Relaxed structures: C2/c SrGeO3(10-1) on C2/c SrSiO3(10-1)

1 cell of SrGeO3(10-1) on 1 of SrSiO3(10-1), with [010] along [010]; the film is strained by −1.5% and −2.7% in the plane and +1.8% along its normal. The learned potential PET-MAD placed the film on the substrate, for up to three pairs of terminations. DFT then relaxed up to 6 Å on each side of the interface, with the rest of the substrate held and the rest of the film rigid, and the same atoms of each slab alone.

The interface (24 Ge, 144 O, 24 Si and 48 Sr atoms), relaxed in r2SCAN+rVV10:
240
Lattice="7.1194 0 0 0 13.0894 0 0 0 53.76" pbc="T T F"
O 2.652 4.014 7.309
O 0.899 10.55 7.308
Sr 1.597 2.084 8.299
Sr 1.968 8.631 8.298
Si 3.199 4.836 8.524
Si 0.361 11.38 8.523
O 4.858 4.779 8.747
O 5.822 11.328 8.752
O 2.848 6.376 8.858
O 0.72 12.918 8.852
O 6.605 2.725 8.991
O 4.081 9.27 8.984
Si 5.866 3.917 9.732
Si 4.815 10.461 9.732
Sr 5.453 0.608 9.871
O 2.6 3.989 9.883
Sr 5.224 7.15 9.87
O 0.963 10.532 9.88
O 2.925 1.468 10.481
O 0.639 8.012 10.479
O 6.627 5.027 10.601
O 4.05 11.567 10.601
O 4.903 3.101 10.841
O 5.778 9.644 10.838
Si 3.258 2.953 10.995
Si 0.304 9.496 10.993
Sr 1.66 5.887 11.301
Sr 1.899 12.432 11.3
O 6.477 0.153 11.959
O 4.201 6.697 11.96
O 2.894 3.55 12.423
O 0.666 10.095 12.421
Sr 5.401 4.478 13.01
Sr 5.278 11.023 13.01
Si 6.816 0.875 13.335
Si 3.863 7.42 13.335
O 1.352 0.754 13.52
O 2.208 7.298 13.52
O 6.443 2.378 13.714
O 0.46 5.364 13.675
O 4.236 8.922 13.714
O 3.1 11.909 13.675
Sr 1.78 3.199 14.554
Si 1.192 6.471 14.554
O 4.501 6.471 14.554
Sr 1.78 9.743 14.554
Si 2.368 13.016 14.554
O 6.178 13.016 14.554
O 3.1 1.034 15.433
O 4.236 4.02 15.394
O 0.46 7.578 15.433
O 6.443 10.565 15.394
O 2.208 5.644 15.588
O 1.352 12.189 15.588
Si 3.863 5.522 15.773
Si 6.816 12.067 15.773
Sr 5.278 1.92 16.098
Sr 5.401 8.464 16.098
O 0.657 2.791 16.713
O 2.903 9.335 16.713
O 4.216 6.254 17.146
O 6.463 12.799 17.146
Sr 1.841 0.581 17.761
Sr 1.718 7.125 17.761
Si 0.303 3.523 18.086
Si 3.256 10.068 18.086
O 5.767 3.401 18.271
O 4.912 9.946 18.271
O 4.02 1.466 18.427
O 6.659 8.011 18.427
O 0.676 5.025 18.465
O 2.884 11.57 18.465
O 0.942 2.574 19.305
Si 4.751 2.574 19.305
Sr 5.34 5.846 19.305
O 2.618 9.118 19.305
Si 5.928 9.118 19.305
Sr 5.34 12.391 19.305
O 0.676 0.122 20.145
O 2.884 6.667 20.145
O 4.02 3.681 20.184
O 6.659 10.226 20.184
O 5.767 1.747 20.339
O 4.912 8.291 20.339
Si 0.303 1.625 20.524
Si 3.256 8.169 20.524
Sr 1.839 4.566 20.853
Sr 1.72 11.11 20.853
O 6.453 5.425 21.478
O 4.226 11.97 21.478
O 0.654 2.356 21.896
O 2.906 8.9 21.896
Sr 5.271 3.213 22.519
Sr 5.408 9.757 22.519
Si 6.809 6.15 22.854
Si 3.87 12.695 22.854
O 1.346 6.02 23.035
O 2.214 12.566 23.036
O 4.238 1.108 23.227
O 3.089 4.086 23.193
O 6.442 7.653 23.227
O 0.471 10.631 23.193
Sr 1.764 1.922 24.032
Sr 1.796 8.466 24.032
Si 2.362 5.195 24.072
O 6.173 5.202 24.075
Si 1.198 11.74 24.072
O 4.506 11.746 24.075
O 6.446 2.748 24.9
O 3.101 6.305 24.937
O 4.234 9.293 24.901
O 0.46 12.849 24.938
O 1.351 4.37 25.117
O 2.209 10.914 25.116
Si 6.81 4.248 25.291
Si 3.869 10.793 25.291
Sr 5.417 0.647 25.629
Sr 5.263 7.191 25.629
O 2.881 1.466 26.172
O 0.679 8.009 26.172
O 6.453 4.973 26.668
O 4.227 11.518 26.667
Sr 1.779 5.875 27.283
Sr 1.781 12.42 27.282
Ge 3.211 2.329 27.614
Ge 0.349 8.874 27.614
O 4.993 2.225 27.766
O 5.687 8.77 27.767
O 6.701 0.115 27.928
O 3.979 6.661 27.927
O 2.875 3.917 28.123
O 0.686 10.462 28.122
O 2.468 1.348 28.924
Ge 6.041 1.335 28.92
Sr 5.356 4.609 28.874
O 1.093 7.893 28.923
Ge 4.638 7.88 28.92
Sr 5.323 11.155 28.874
O 0.683 5.322 29.686
O 2.878 11.867 29.686
O 6.711 2.561 29.892
O 3.969 9.105 29.893
O 5.001 0.445 30.086
O 5.679 6.988 30.085
Ge 3.213 0.358 30.226
Ge 0.348 6.903 30.226
Sr 1.769 3.37 30.556
Sr 1.791 9.914 30.555
O 4.248 4.223 31.083
O 6.431 10.77 31.082
O 2.878 1.225 31.667
O 0.681 7.771 31.666
Sr 5.361 2.086 32.188
Sr 5.319 8.63 32.187
Ge 3.921 5.089 32.528
Ge 6.76 11.633 32.527
O 2.131 5.004 32.675
O 1.43 11.546 32.673
O 0.411 2.927 32.827
O 3.147 9.465 32.83
O 6.417 0.116 33.076
O 4.263 6.662 33.071
Sr 1.781 0.841 33.84
Ge 1.089 4.113 33.84
O 4.666 4.11 33.838
Sr 1.78 7.386 33.839
Ge 2.471 10.656 33.84
O 6.014 10.653 33.837
O 4.259 1.561 34.603
O 6.424 8.104 34.605
O 3.148 11.846 34.85
O 0.412 5.301 34.852
O 2.13 3.22 35.004
O 1.43 9.767 35.006
Ge 3.92 3.134 35.151
Ge 6.759 9.678 35.151
Sr 5.361 6.14 35.491
Sr 5.32 12.686 35.489
O 0.688 0.464 36.02
O 2.873 7.01 36.02
O 4.246 3.956 36.618
O 6.431 10.497 36.62
Sr 1.76 4.827 37.148
Sr 1.802 11.371 37.149
Ge 0.361 1.285 37.488
Ge 3.2 7.83 37.488
O 5.691 1.2 37.635
O 4.989 7.742 37.634
O 6.706 5.661 37.791
O 3.971 12.212 37.787
O 0.703 2.858 38.032
O 2.857 9.401 38.037
O 1.107 0.306 38.799
Ge 4.649 0.309 38.8
Sr 5.34 3.582 38.799
O 2.455 6.849 38.798
Ge 6.031 6.852 38.8
Sr 5.341 10.126 38.8
O 2.864 4.3 39.565
O 0.699 10.847 39.563
O 3.972 1.497 39.812
O 6.708 8.043 39.81
O 4.989 5.963 39.966
O 5.689 12.505 39.964
Ge 3.2 5.874 40.112
Ge 0.36 12.419 40.112
Sr 1.76 8.882 40.45
Sr 1.802 2.336 40.451
O 6.403 3.218 40.973
O 4.277 9.758 40.975
O 0.662 0.193 41.56
O 2.895 6.736 41.56
Sr 5.286 1.026 42.129
Sr 5.394 7.571 42.13
O 1.425 3.905 42.547
Ge 6.763 4 42.453
O 2.136 10.453 42.549
Ge 3.917 10.543 42.455
O 3.128 1.812 42.776
O 0.428 8.364 42.773
O 6.461 5.574 43.086
O 4.225 12.117 43.082
O 6.049 2.94 43.691
Sr 1.852 6.313 43.664
O 4.631 9.483 43.695
Sr 1.706 12.86 43.663
Ge 2.426 3.017 43.769
Ge 1.136 9.562 43.769
O 3.112 4.34 44.583
O 0.456 10.882 44.593
O 6.373 0.485 44.772
O 4.316 7.032 44.784
O 2.125 8.556 44.847
O 1.436 2.016 44.851
Ge 6.784 2.105 45.167
Ge 3.895 8.65 45.171
Sr 5.232 4.919 45.286
Sr 5.453 11.463 45.284
O 6.327 3.121 46.429
O 4.344 9.672 46.432

The strained slab of C2/c SrGeO3(10-1) alone (24 Ge, 72 O and 24 Sr atoms), relaxed in r2SCAN+rVV10:
120
Lattice="7.1194 0 0 0 13.0894 0 0 0 33.6" pbc="T T F"
O 2.729 1.341 6.684
O 0.82 7.872 6.684
Sr 1.876 6.026 7.819
Sr 1.685 12.573 7.817
Ge 3.216 2.32 7.965
Ge 0.344 8.861 7.961
O 4.991 2.37 8.266
O 5.688 8.919 8.268
O 2.831 3.937 8.402
O 0.735 10.48 8.388
O 6.69 0.071 8.545
O 3.991 6.618 8.542
Ge 5.992 1.392 9.357
O 2.49 1.463 9.429
Ge 4.689 7.937 9.356
O 1.07 8.01 9.428
Sr 5.248 4.637 9.454
Sr 5.431 11.182 9.454
O 0.656 5.377 10.032
O 2.906 11.92 10.032
O 6.68 2.603 10.357
O 4 9.146 10.359
O 4.987 0.5 10.575
O 5.694 7.044 10.573
Ge 3.205 0.405 10.668
Ge 0.356 6.951 10.667
Sr 1.727 3.385 10.989
Sr 1.834 9.929 10.988
O 4.225 4.209 11.561
O 6.455 10.755 11.559
O 2.843 1.195 12.149
O 0.717 7.741 12.148
Sr 5.361 2.075 12.668
Sr 5.319 8.62 12.667
Ge 3.921 5.079 13.008
Ge 6.76 11.623 13.007
O 2.131 4.994 13.155
O 1.43 11.536 13.153
O 0.411 2.917 13.306
O 3.147 9.455 13.31
O 6.417 0.105 13.556
O 4.263 6.652 13.551
Sr 1.781 0.831 14.32
Ge 1.089 4.103 14.319
O 4.666 4.1 14.318
Sr 1.78 7.376 14.319
Ge 2.471 10.646 14.32
O 6.014 10.643 14.317
O 4.259 1.551 15.082
O 6.424 8.094 15.085
O 0.412 5.291 15.332
O 3.148 11.836 15.33
O 2.13 3.21 15.483
O 1.43 9.757 15.486
Ge 3.92 3.124 15.631
Ge 6.759 9.668 15.631
Sr 5.361 6.13 15.97
Sr 5.32 12.676 15.969
O 0.688 0.454 16.5
O 2.873 7 16.5
O 4.246 3.946 17.098
O 6.431 10.487 17.099
Sr 1.76 4.816 17.627
Sr 1.802 11.361 17.628
Ge 0.361 1.275 17.968
Ge 3.2 7.819 17.968
O 5.691 1.19 18.115
O 4.989 7.732 18.114
O 6.706 5.651 18.271
O 3.971 12.202 18.267
O 0.703 2.848 18.512
O 2.857 9.391 18.517
O 1.107 0.296 19.279
Ge 4.649 0.299 19.28
Sr 5.34 3.572 19.279
O 2.455 6.839 19.278
Ge 6.031 6.842 19.28
Sr 5.341 10.116 19.28
O 2.864 4.29 20.045
O 0.699 10.837 20.043
O 3.972 1.487 20.292
O 6.708 8.032 20.29
O 4.989 5.953 20.446
O 5.689 12.495 20.444
Ge 3.2 5.864 20.592
Ge 0.36 12.409 20.592
Sr 1.802 2.326 20.931
Sr 1.76 8.872 20.93
O 6.403 3.208 21.453
O 4.277 9.748 21.455
O 0.662 0.183 22.04
O 2.895 6.726 22.04
Sr 5.286 1.016 22.609
Sr 5.394 7.561 22.61
Ge 6.763 3.99 22.933
Ge 3.917 10.533 22.935
O 1.425 3.895 23.026
O 2.136 10.443 23.029
O 3.128 1.802 23.256
O 0.428 8.354 23.253
O 6.461 5.564 23.565
O 4.225 12.107 23.561
Sr 1.852 6.303 24.144
Sr 1.706 12.85 24.143
O 6.049 2.93 24.171
Ge 2.426 3.006 24.249
O 4.631 9.473 24.175
Ge 1.136 9.552 24.249
O 3.112 4.33 25.063
O 0.456 10.872 25.073
O 6.373 0.475 25.252
O 1.436 2.006 25.331
O 4.316 7.022 25.264
O 2.125 8.546 25.326
Ge 6.784 2.095 25.646
Ge 3.895 8.64 25.651
Sr 5.232 4.909 25.766
Sr 5.453 11.453 25.764
O 6.327 3.111 26.909
O 4.344 9.662 26.912
